Computed properties of Ca4N2HCl (R-3m)

This crystal was built from Sr4N2HCl (R-3m; itself a constructed crystal) by replacing Sr by Ca.

The DFT code relaxed the cell in r2SCAN, with the DFT code's soft PAW datasets, plane waves to 500 eV, Gaussian smearing of 0.02 eV. A copy was also relaxed with the hybrid HSE06, PBEsol and the machine-learned potential PET-MAD-S 1.6.

Computing times, on virtual CPUs of a shared AMD EPYC server
Method | k-points | One run
r2SCAN | 8×8×8 | 49 s on 1 CPU
PBEsol | 8×8×8 | 28 s on 1 CPU
r2SCAN+D3(BJ)-ATM | 8×8×8 | 26 s on 1 CPU
HSE06 | 4×4×4 | 41 s on 1 CPU
PBE0 | 4×4×4 | 52 s on 1 CPU
PET-MAD-S 1.6 | n/a | under 1 s on 1 CPU
One run is the wall time to compute the 8-atom cell from scratch, at fixed geometry with those k-points, plus any analysis of its bands, orbitals and charges, which differs between methods. Semilocal runs correct the energies, forces and stresses of HSE06 and PBE0 for a coarse k-mesh, and a single run's time leaves them out.

The HSE06 k-mesh is coarse, which can put its gap about 0.05 eV off.

{"space_group": "R-3m (No. 166, hexagonal axes)", "abc_angstrom": [3.605, 3.605, 37.189], "angles": [90, 90, 120], "sites": [["H", "3a", 0, 0, 0], ["N", "6c", 0, 0, 0.2555], ["Cl", "3b", 0, 0, 0.5], ["Ca", "6c", 0, 0, 0.1108], ["Ca", "6c", 0, 0, 0.378]]}

Band gap (eV): r2SCAN gives 2.58, HSE06 gives 3.27, PBEsol gives 2.17
Formation energy (eV/atom): r2SCAN gives −1.387, HSE06 gives −1.202, PBEsol gives −1.275, PET-MAD-S 1.6 gives −1.382
Volume per atom (Å³): r2SCAN gives 17.44, HSE06 gives 17.55, PBEsol gives 17.00, PET-MAD-S 1.6 gives 17.47
Mean static permittivity: r2SCAN gives 13.8, PBEsol gives 15.0
Bulk modulus (GPa): HSE06 gives 58, PBEsol gives 59, PET-MAD-S 1.6 gives 47
Harmonic-mean electron mass (m_e): r2SCAN gives 0.813, HSE06 gives 0.807, PBEsol gives 0.770
Long-wavelength refractive index: r2SCAN gives 2.13, PBEsol gives 2.25

In r2SCAN the gap is direct; the valence edge is mainly N p; the conduction edge is mainly Ca d and Ca s.

At 0 K, r2SCAN finds no imaginary vibration at the zone centre.